Relaxed structures from a DFT study of SiH3 adsorbed on Si-terminated tetragonal MoSi2(112) precovered with 4.0 N(CH3)2 per nm²

They can include metastable forms and reference structures, such as a clean host or a free molecule. Learned potentials proposed many of the starting structures, and made any amorphous part.

A slab (C10H33Mo24N5Si61), relaxed in rev-vdW-DF2 with the first 48 atoms held:
133
Lattice="12.8556 0 0 -3.222 9.6417 0 0 0 25" pbc="T T F"
Si 3.178 3.18 6
Si 9.606 3.18 6
Si -0.039 6.394 6
Si 6.389 6.394 6
Si 3.172 9.608 6
Si 9.6 9.608 6
Si 5.609 2.397 6.673
Si 12.036 2.397 6.673
Si 2.392 5.611 6.673
Si 8.82 5.611 6.673
Si -0.825 8.825 6.673
Si 5.603 8.825 6.673
Mo 1.581 1.583 7.321
Mo 8.009 1.583 7.321
Mo 4.793 4.797 7.321
Mo 11.22 4.797 7.321
Mo 1.576 8.011 7.321
Mo 8.004 8.011 7.321
Si 3.982 0.769 7.968
Si 10.41 0.769 7.968
Si 0.765 3.983 7.968
Si 7.193 3.983 7.968
Si 3.977 7.197 7.968
Si 10.404 7.197 7.968
Si 3.196 3.199 8.641
Si 9.624 3.199 8.641
Si -0.02 6.413 8.641
Si 6.407 6.413 8.641
Si 3.191 9.627 8.641
Si 9.619 9.627 8.641
Mo 5.597 2.385 9.289
Mo 12.024 2.385 9.289
Mo 2.38 5.599 9.289
Mo 8.808 5.599 9.289
Mo -0.836 8.813 9.289
Mo 5.591 8.813 9.289
Si 1.57 1.571 9.937
Si 7.997 1.571 9.937
Si 4.781 4.785 9.937
Si 11.209 4.785 9.937
Si 1.564 7.999 9.937
Si 7.992 7.999 9.937
Si 4 0.787 10.609
Si 10.428 0.787 10.609
Si 0.784 4.001 10.609
Si 7.212 4.001 10.609
Si 3.995 7.215 10.609
Si 10.423 7.215 10.609
Mo 3.193 3.2 11.236
Mo -0.022 6.412 11.244
Mo 3.188 9.627 11.238
Mo 9.627 3.206 11.263
Mo 6.408 6.414 11.262
Mo 9.622 9.627 11.255
Si 5.623 2.4 11.868
Si 12.041 2.397 11.871
Si 2.402 5.62 11.869
Si 8.82 5.62 11.873
Si -0.808 8.826 11.865
Si 5.605 8.832 11.884
Si 1.564 1.578 12.745
Si 11.211 4.804 12.743
Si 8.002 1.58 12.766
Si 4.776 4.796 12.769
Si 1.556 8.003 12.766
Si 8.001 8.014 12.768
Mo 4.014 0.813 13.129
Mo 10.437 0.801 13.137
Mo 0.794 4.014 13.129
Mo 7.211 4.003 13.137
Mo -2.414 7.228 13.13
Mo 3.994 7.227 13.132
Si 3.114 3.185 13.801
Si 9.582 3.204 13.849
Si -0.076 6.38 13.83
Si 6.356 6.406 13.847
Si 3.113 9.611 13.817
Si 9.566 9.599 13.847
Si -0.825 2.542 14.473
Si 5.502 2.634 14.498
Si 8.812 5.707 14.483
Si 2.359 5.756 14.506
Si -0.825 8.98 14.458
Si 5.443 9.075 14.491
N -0.727 2.342 16.213
H 1.373 2.502 16.211
N 5.391 2.76 16.229
N 2.373 5.685 16.247
N 8.853 5.813 16.235
N -0.658 8.788 16.181
H 1.338 9.462 16.203
H 7.195 3.827 16.337
H 7.646 7.538 16.292
H 3.53 1.792 16.43
H 4.294 6.532 16.36
H 10.086 1.969 16.507
H 10.447 4.453 16.484
H 0.484 4.767 16.471
H -2.584 8 16.469
H 1.129 7.787 16.743
H 0.756 0.931 16.782
C 0.571 2.023 16.789
C 0.675 8.793 16.767
Si 4.911 9.417 16.782
H 11.145 0.591 16.921
C 11.054 1.7 16.942
C -1.596 7.992 16.948
C 4.253 2.357 17.033
C 6.385 3.486 16.997
C 3.506 6.149 17.026
C 7.994 6.732 16.956
H -1.268 6.936 17.021
H 8.251 1.227 17.118
C 9.645 4.93 17.069
C 1.304 5.17 17.082
H 3.487 9.06 17.054
H 7.097 6.239 17.383
H 3.74 3.241 17.455
H 9.039 4.128 17.538
H 5.936 4.373 17.484
H 3.93 5.325 17.631
H 1.678 4.368 17.743
H 0.897 5.965 17.737
H 3.208 6.951 17.726
H 0.626 2.373 17.835
H 6.815 2.848 17.792
H 8.544 7.202 17.794
H 5.756 8.666 17.771
H 0.632 9.136 17.817
H 4.575 1.722 17.879
H 10.123 5.499 17.887
H 11.06 2.02 18
H -1.69 8.393 17.975

A slab (C10H33Mo24N5Si61), relaxed in rev-vdW-DF2 with the first 48 atoms held:
133
Lattice="12.8556 0 0 -3.222 9.6417 0 0 0 25" pbc="T T F"
Si 3.178 3.18 6
Si 9.606 3.18 6
Si -0.039 6.394 6
Si 6.389 6.394 6
Si 3.172 9.608 6
Si 9.6 9.608 6
Si 5.609 2.397 6.673
Si 12.036 2.397 6.673
Si 2.392 5.611 6.673
Si 8.82 5.611 6.673
Si -0.825 8.825 6.673
Si 5.603 8.825 6.673
Mo 1.581 1.583 7.321
Mo 8.009 1.583 7.321
Mo 4.793 4.797 7.321
Mo 11.22 4.797 7.321
Mo 1.576 8.011 7.321
Mo 8.004 8.011 7.321
Si 3.982 0.769 7.968
Si 10.41 0.769 7.968
Si 0.765 3.983 7.968
Si 7.193 3.983 7.968
Si 3.977 7.197 7.968
Si 10.404 7.197 7.968
Si 3.196 3.199 8.641
Si 9.624 3.199 8.641
Si -0.02 6.413 8.641
Si 6.407 6.413 8.641
Si 3.191 9.627 8.641
Si 9.619 9.627 8.641
Mo 5.597 2.385 9.289
Mo 12.024 2.385 9.289
Mo 2.38 5.599 9.289
Mo 8.808 5.599 9.289
Mo -0.836 8.813 9.289
Mo 5.591 8.813 9.289
Si 1.57 1.571 9.937
Si 7.997 1.571 9.937
Si 4.781 4.785 9.937
Si 11.209 4.785 9.937
Si 1.564 7.999 9.937
Si 7.992 7.999 9.937
Si 4 0.787 10.609
Si 10.428 0.787 10.609
Si 0.784 4.001 10.609
Si 7.212 4.001 10.609
Si 3.995 7.215 10.609
Si 10.423 7.215 10.609
Mo -0.026 6.417 11.235
Mo 9.616 9.627 11.244
Mo 3.199 3.199 11.252
Mo 9.626 3.2 11.256
Mo 6.407 6.418 11.251
Mo 3.194 9.628 11.265
Si 5.62 2.394 11.88
Si 12.05 2.399 11.867
Si 2.401 5.615 11.864
Si 8.831 5.609 11.875
Si -0.817 8.835 11.868
Si 5.602 8.837 11.883
Si 4.788 4.801 12.746
Si 7.989 8.024 12.729
Si 1.56 1.576 12.777
Si 8.004 1.59 12.771
Si 11.201 4.793 12.758
Si 1.562 8.009 12.767
Mo 4.001 0.79 13.135
Mo 10.441 0.803 13.136
Mo 0.795 4.024 13.116
Mo 7.221 4.018 13.131
Mo 4 7.212 13.134
Mo 10.427 7.235 13.134
Si 3.126 3.192 13.826
Si -0.107 6.405 13.798
Si 6.357 6.412 13.826
Si 9.547 9.607 13.833
Si 9.565 3.185 13.854
Si 3.144 9.61 13.861
Si -0.831 2.583 14.473
Si 5.472 2.645 14.483
Si 2.256 5.832 14.479
Si 8.743 5.831 14.483
Si 5.613 8.869 14.481
Si -0.886 9.002 14.496
H 7.479 1.75 16.249
N -0.641 2.532 16.205
N 5.558 2.618 16.233
H 1.374 3.162 16.163
N 8.759 5.691 16.221
N 2.114 5.919 16.216
N -0.893 9.024 16.236
H 4.131 0.459 16.314
H 10.862 5.735 16.282
H 0.154 5.162 16.396
H 6.684 5.377 16.442
H 4.073 6.617 16.368
H 3.814 3.759 16.544
H 10.113 8.036 16.476
H 10.262 1.872 16.61
C 0.695 2.562 16.785
Si 6.128 8.66 16.794
H 1.12 1.545 16.862
C 6.591 1.843 16.894
C 10.015 5.37 16.878
H 7.615 8.511 16.872
H 10.127 4.277 17.003
C 7.621 5.249 17.003
C 0.875 5.773 16.957
C 3.159 6.578 16.972
C 0.191 9.618 16.993
H 6.252 0.816 17.149
C 11.246 1.929 17.096
C 4.614 3.269 17.12
C -1.945 8.491 17.08
H 0.414 6.757 17.162
H 2.887 7.619 17.247
H 7.716 4.181 17.271
H 11.543 0.907 17.392
H 5.56 7.489 17.526
H 8.957 0.222 17.595
H 0.728 8.859 17.597
H 3.025 0.737 17.697
H 5.113 4.047 17.73
H -2.393 9.29 17.703
H 6.907 2.329 17.834
H 4.143 2.553 17.819
H 0.661 3.001 17.798
H -1.546 7.728 17.773
H 1.062 5.278 17.927
H 7.548 5.834 17.938
H 10.059 5.832 17.882
H 3.379 6.029 17.907
H 11.14 2.528 18.021

A slab (C10H33Mo24N5Si61), relaxed in rev-vdW-DF2 with the first 48 atoms held:
133
Lattice="12.8556 0 0 -3.222 9.6417 0 0 0 25" pbc="T T F"
Si 3.178 3.18 6
Si 9.606 3.18 6
Si -0.039 6.394 6
Si 6.389 6.394 6
Si 3.172 9.608 6
Si 9.6 9.608 6
Si 5.609 2.397 6.673
Si 12.036 2.397 6.673
Si 2.392 5.611 6.673
Si 8.82 5.611 6.673
Si -0.825 8.825 6.673
Si 5.603 8.825 6.673
Mo 1.581 1.583 7.321
Mo 8.009 1.583 7.321
Mo 4.793 4.797 7.321
Mo 11.22 4.797 7.321
Mo 1.576 8.011 7.321
Mo 8.004 8.011 7.321
Si 3.982 0.769 7.968
Si 10.41 0.769 7.968
Si 0.765 3.983 7.968
Si 7.193 3.983 7.968
Si 3.977 7.197 7.968
Si 10.404 7.197 7.968
Si 3.196 3.199 8.641
Si 9.624 3.199 8.641
Si -0.02 6.413 8.641
Si 6.407 6.413 8.641
Si 3.191 9.627 8.641
Si 9.619 9.627 8.641
Mo 5.597 2.385 9.289
Mo 12.024 2.385 9.289
Mo 2.38 5.599 9.289
Mo 8.808 5.599 9.289
Mo -0.836 8.813 9.289
Mo 5.591 8.813 9.289
Si 1.57 1.571 9.937
Si 7.997 1.571 9.937
Si 4.781 4.785 9.937
Si 11.209 4.785 9.937
Si 1.564 7.999 9.937
Si 7.992 7.999 9.937
Si 4 0.787 10.609
Si 10.428 0.787 10.609
Si 0.784 4.001 10.609
Si 7.212 4.001 10.609
Si 3.995 7.215 10.609
Si 10.423 7.215 10.609
Mo 3.188 9.616 11.243
Mo 3.177 3.208 11.271
Mo 9.628 3.203 11.256
Mo -0.008 6.393 11.261
Mo 6.406 6.407 11.255
Mo 9.621 9.631 11.258
Si 5.618 2.392 11.867
Si 12.04 2.402 11.862
Si 2.388 5.63 11.868
Si 8.819 5.62 11.874
Si -0.828 8.837 11.872
Si 5.612 8.826 11.856
Si 1.584 1.564 12.744
Si 4.833 4.793 12.68
Si 1.595 8 12.742
Si 7.998 1.552 12.755
Si 11.21 4.793 12.753
Si 7.994 7.998 12.78
Mo 4.021 0.796 13.136
Mo 10.428 0.794 13.1
Mo 7.214 3.99 13.134
Mo 10.431 7.22 13.129
Mo 4.04 7.235 13.156
Mo 0.791 4.017 13.269
Si 3.232 3.108 13.839
Si 9.599 3.148 13.829
Si -0.044 6.397 13.808
Si 3.181 9.55 13.828
Si 6.42 6.343 13.852
Si 9.601 9.556 13.856
Si -0.761 2.276 14.416
Si 2.798 5.447 14.391
Si 5.848 2.281 14.493
Si 8.971 5.528 14.494
Si -0.59 8.751 14.471
Si 5.754 8.854 14.474
Si 0.843 4.064 15.803
H 12.009 2.317 15.941
H 10.217 1.002 16.235
N 5.877 2.202 16.236
N 2.288 5.253 16.249
N -0.759 8.783 16.217
N 5.808 8.912 16.217
H 2.755 1.224 16.3
N 8.964 5.533 16.252
H 1.051 6.985 16.266
H 4.961 0.307 16.414
H 6.951 4 16.371
H -1.367 6.77 16.409
H 7.777 7.275 16.357
H 10.151 3.807 16.494
H 4.69 7.176 16.475
H 1.314 2.916 16.635
H 3.693 3.692 16.607
H -0.252 4.693 16.613
C 9.733 0.313 16.941
C 2.235 0.429 16.851
H 1.153 0.678 16.868
C 1.817 6.504 16.888
C -1.477 7.736 16.919
C 5.473 1.059 17.032
C 6.594 3.187 17.019
C 8.151 6.466 17.003
H 2.648 7.21 17.006
H -2.558 7.969 16.971
C 3.332 4.614 17.086
C 9.7 4.612 17.092
C 5.107 7.993 17.081
H 4.185 5.297 17.214
H 6.356 0.587 17.506
H 7.469 2.728 17.518
H 7.277 5.957 17.46
H 9.037 0.897 17.575
H 10.521 5.119 17.638
H 4.28 8.49 17.627
H 7.29 9.527 17.604
H 4.789 1.367 17.846
H 5.951 3.613 17.817
H 9.04 4.15 17.849
H 8.726 6.927 17.829
H 5.784 7.559 17.841
H 2.594 0.419 17.897
H 1.384 6.272 17.875
H -1.097 7.638 17.954
H 2.911 4.365 18.074

A slab (C10H33Mo24N5Si61), relaxed in rev-vdW-DF2 with the first 48 atoms held:
133
Lattice="12.8556 0 0 -3.222 9.6417 0 0 0 25" pbc="T T F"
Si 3.178 3.18 6
Si 9.606 3.18 6
Si -0.039 6.394 6
Si 6.389 6.394 6
Si 3.172 9.608 6
Si 9.6 9.608 6
Si 5.609 2.397 6.673
Si 12.036 2.397 6.673
Si 2.392 5.611 6.673
Si 8.82 5.611 6.673
Si -0.825 8.825 6.673
Si 5.603 8.825 6.673
Mo 1.581 1.583 7.321
Mo 8.009 1.583 7.321
Mo 4.793 4.797 7.321
Mo 11.22 4.797 7.321
Mo 1.576 8.011 7.321
Mo 8.004 8.011 7.321
Si 3.982 0.769 7.968
Si 10.41 0.769 7.968
Si 0.765 3.983 7.968
Si 7.193 3.983 7.968
Si 3.977 7.197 7.968
Si 10.404 7.197 7.968
Si 3.196 3.199 8.641
Si 9.624 3.199 8.641
Si -0.02 6.413 8.641
Si 6.407 6.413 8.641
Si 3.191 9.627 8.641
Si 9.619 9.627 8.641
Mo 5.597 2.385 9.289
Mo 12.024 2.385 9.289
Mo 2.38 5.599 9.289
Mo 8.808 5.599 9.289
Mo -0.836 8.813 9.289
Mo 5.591 8.813 9.289
Si 1.57 1.571 9.937
Si 7.997 1.571 9.937
Si 4.781 4.785 9.937
Si 11.209 4.785 9.937
Si 1.564 7.999 9.937
Si 7.992 7.999 9.937
Si 4 0.787 10.609
Si 10.428 0.787 10.609
Si 0.784 4.001 10.609
Si 7.212 4.001 10.609
Si 3.995 7.215 10.609
Si 10.423 7.215 10.609
Mo -0.018 6.412 11.249
Mo 6.408 6.415 11.25
Mo 3.189 9.625 11.247
Mo 9.616 9.623 11.247
Mo 3.2 3.202 11.256
Mo 9.629 3.202 11.258
Si 5.619 2.401 11.862
Si 12.036 2.405 11.865
Si 2.401 5.621 11.872
Si 8.82 5.627 11.877
Si -0.82 8.828 11.863
Si 5.612 8.831 11.869
Si 11.226 4.79 12.75
Si 1.575 1.569 12.754
Si 7.996 1.577 12.765
Si 4.793 4.797 12.753
Si 1.573 8 12.769
Si 7.996 7.991 12.79
Mo 4.004 0.792 13.128
Mo 10.439 0.797 13.14
Mo 0.794 4.002 13.122
Mo 7.217 4.006 13.117
Mo -2.409 7.23 13.141
Mo 4.011 7.237 13.143
Si 9.615 3.142 13.846
Si 3.179 3.166 13.833
Si -0.026 6.356 13.829
Si 6.386 6.35 13.845
Si 3.153 9.595 13.831
Si 9.602 9.568 13.821
Si 5.663 2.389 14.421
Si -0.612 2.308 14.472
Si 9.03 5.505 14.494
Si 2.496 5.583 14.493
Si -0.722 8.845 14.485
Si 5.674 8.895 14.487
N -0.526 2.36 16.218
H -0.483 4.47 16.247
N 8.922 5.596 16.239
H 8.124 7.546 16.163
N -0.687 8.822 16.226
N 5.567 8.925 16.219
H 3.928 0.741 16.288
N 2.467 5.538 16.251
H 4.107 7.422 16.302
H 10.159 0.858 16.434
H -2.047 7.23 16.421
H 1.169 7.187 16.377
H 12.438 0.278 16.542
H 3.654 3.816 16.454
Si 6.206 2.647 16.696
H 9.771 3.711 16.656
H 7.564 2.047 16.854
C -0.213 3.614 16.883
C 8.216 6.7 16.862
C 3.388 0.08 16.978
H 6.316 4.106 17.006
C 1.7 6.483 17.034
C 4.648 8.103 16.973
C 9.593 0.151 17.055
C -0.206 1.224 17.06
H 0.864 3.685 17.112
C 3.3 4.67 17.053
C -1.471 7.924 17.05
C 9.364 4.588 17.181
H 7.194 6.402 17.173
H 0.864 1.232 17.337
H 4.189 5.191 17.458
H 3.911 8.734 17.511
H 0.909 9.167 17.584
H 2.803 0.71 17.676
H 8.952 0.733 17.743
H 5.319 2.042 17.746
H 0.953 5.958 17.661
H 2.341 7.07 17.718
H -0.821 7.329 17.72
H 5.184 7.499 17.731
H -2.172 8.485 17.695
H 7.076 9.207 17.675
H -0.773 3.689 17.833
H 8.536 4.248 17.829
H 10.159 4.994 17.838
H 8.755 7.052 17.762
H 2.732 4.265 17.913
H 12.059 1.249 17.996

A slab (C10H30Mo24N5Si60), relaxed in rev-vdW-DF2 with the first 48 atoms held:
129
Lattice="12.8556 0 0 -3.222 9.6417 0 0 0 25" pbc="T T F"
Si 3.178 3.18 6
Si 9.606 3.18 6
Si -0.039 6.394 6
Si 6.389 6.394 6
Si 3.172 9.608 6
Si 9.6 9.608 6
Si 5.609 2.397 6.673
Si 12.036 2.397 6.673
Si 2.392 5.611 6.673
Si 8.82 5.611 6.673
Si -0.825 8.825 6.673
Si 5.603 8.825 6.673
Mo 1.581 1.583 7.321
Mo 8.009 1.583 7.321
Mo 4.793 4.797 7.321
Mo 11.22 4.797 7.321
Mo 1.576 8.011 7.321
Mo 8.004 8.011 7.321
Si 3.982 0.769 7.968
Si 10.41 0.769 7.968
Si 0.765 3.983 7.968
Si 7.193 3.983 7.968
Si 3.977 7.197 7.968
Si 10.404 7.197 7.968
Si 3.196 3.199 8.641
Si 9.624 3.199 8.641
Si -0.02 6.413 8.641
Si 6.407 6.413 8.641
Si 3.191 9.627 8.641
Si 9.619 9.627 8.641
Mo 5.597 2.385 9.289
Mo 12.024 2.385 9.289
Mo 2.38 5.599 9.289
Mo 8.808 5.599 9.289
Mo -0.836 8.813 9.289
Mo 5.591 8.813 9.289
Si 1.57 1.571 9.937
Si 7.997 1.571 9.937
Si 4.781 4.785 9.937
Si 11.209 4.785 9.937
Si 1.564 7.999 9.937
Si 7.992 7.999 9.937
Si 4 0.787 10.609
Si 10.428 0.787 10.609
Si 0.784 4.001 10.609
Si 7.212 4.001 10.609
Si 3.995 7.215 10.609
Si 10.423 7.215 10.609
Mo -0.022 6.411 11.244
Mo 6.407 6.417 11.249
Mo 9.61 9.628 11.244
Mo 3.196 3.203 11.26
Mo 9.628 3.192 11.26
Mo 3.189 9.627 11.256
Si 5.611 8.833 11.841
Si 5.615 2.397 11.875
Si 12.049 2.4 11.869
Si 2.396 5.614 11.866
Si 8.834 5.608 11.874
Si -0.814 8.833 11.863
Si 7.992 1.603 12.749
Si 4.78 4.801 12.749
Si 8.008 8.018 12.71
Si 1.556 1.572 12.781
Si 11.206 4.798 12.764
Si 1.558 8.004 12.766
Mo 3.994 0.793 13.131
Mo 0.794 4.019 13.146
Mo 7.216 4.013 13.124
Mo 4.01 7.23 13.147
Mo 10.437 7.234 13.128
Mo 10.446 0.801 13.159
Si 3.124 3.182 13.843
Si -0.096 6.402 13.823
Si 6.367 6.396 13.817
Si 9.571 9.601 13.831
Si 6.318 0.011 13.851
Si 9.565 3.212 13.853
Si 5.526 8.975 14.277
Si -0.845 2.558 14.491
Si 5.463 2.678 14.484
Si 2.302 5.828 14.487
Si 8.709 5.879 14.482
Si -0.85 8.965 14.486
H 7.564 1.907 16.135
N 12.072 2.338 16.224
N 5.608 2.682 16.23
N 8.709 5.818 16.235
N 2.3 5.951 16.227
N -0.829 8.912 16.223
H 4.126 0.454 16.342
H 1.242 2.912 16.31
H 10.702 5.13 16.3
H 4.205 6.84 16.29
H 10.109 1.598 16.438
H -2.586 7.757 16.409
H 0.384 5.111 16.495
H 3.739 3.577 16.607
H 6.763 6.559 16.559
C 11.085 1.549 16.941
C 6.757 2.065 16.868
C 0.514 2.324 16.887
C 9.773 5.071 16.887
H 11.376 0.478 17
H 0.905 1.293 16.968
H 9.516 3.997 16.999
C 7.485 5.866 17.017
C 3.347 6.652 16.951
C -1.795 8.197 17.033
C 0.226 9.532 17
H 6.998 4.875 17.106
C 1.169 5.617 17.074
C 4.609 3.181 17.153
H 6.499 1.08 17.314
H 2.99 7.628 17.338
H 0.736 6.529 17.528
H -1.311 7.383 17.606
H 0.82 8.775 17.55
H 7.154 2.705 17.678
H 3.023 0.582 17.752
H 4.258 2.394 17.847
H 5.02 4.005 17.77
H 3.69 6.053 17.816
H -2.271 8.877 17.769
H 0.435 2.748 17.904
H 1.479 4.95 17.901
H 9.971 5.481 17.895
H 10.971 1.929 17.973
H 7.706 6.238 18.034
